Tetragonal LiSrAlIn2P4 from first principles

LiSrAlIn2P4 was derived from NaSrIn3P4 (P-43m; itself a randomly generated crystal) by replacing Na by Li, then replacing 33.3% of the In by Al in an ordered pattern.

How was it computed?
We optimised the atoms and lattice with plane-wave PBEsol in VASP, keeping the symmetry. We then ran the hybrid HSE06@PBE (GPAW) on the result. For comparison we relaxed it with the machine-learned potential PET-OMat-S.

Computing times, on virtual CPUs of a shared server
Method | k-points | One run
PBEsol (VASP) | 5×5×5 | not given
r2SCAN+D3(BJ) (GPAW) | 5×5×5 | 4.9 min on 2 CPUs
HSE06@PBE (GPAW) | 3×3×3 | 1.9 min on 2 CPUs
PET-OMat-S | n/a | under 1 s on 1 CPU
One run is the wall time to compute the 9-atom cell from scratch, at fixed geometry with those k-points, plus any analysis of its bands, orbitals and charges, which differs between methods.

The formation energy's elemental references include orthorhombic P.

What does the calculation predict?
Property | Method and value
Band gap (eV) | PBEsol gives 0.65, HSE06@PBE gives 1.33
Formation energy (eV/atom) | PBEsol gives −0.451, PET-OMat-S gives −0.493
Volume per atom (Å³) | PBEsol gives 24.45, PET-OMat-S gives 25.38
Bulk modulus (GPa) | PET-OMat-S gives 50
Harmonic-mean electron mass (m_e) | PBEsol gives 0.091

In PBEsol the gap is indirect; the valence edge is mainly P p; the conduction edge is mainly In s and P s.

What is known of its stability?
At 0 K, PET-OMat-S finds no imaginary vibration in a supercell of 72 atoms.

Where are the atoms?
The crystal is tetragonal (P-42m). Its primitive cell in POSCAR format:
LiSrAlIn2P4
1.0
6.1645 0 0
0 6.1645 0
0 0 5.7907
Li P Sr Al In
1 4 1 1 2
Direct
0.5 0.5 0.5
0.7223 0.7223 0.2504
0.2777 0.2777 0.2504
0.2777 0.7223 0.7496
0.7223 0.2777 0.7496
0 0 0
0.5 0.5 0
0.5 0 0.5
0 0.5 0.5

Sr has 4 P at 2.82 Å.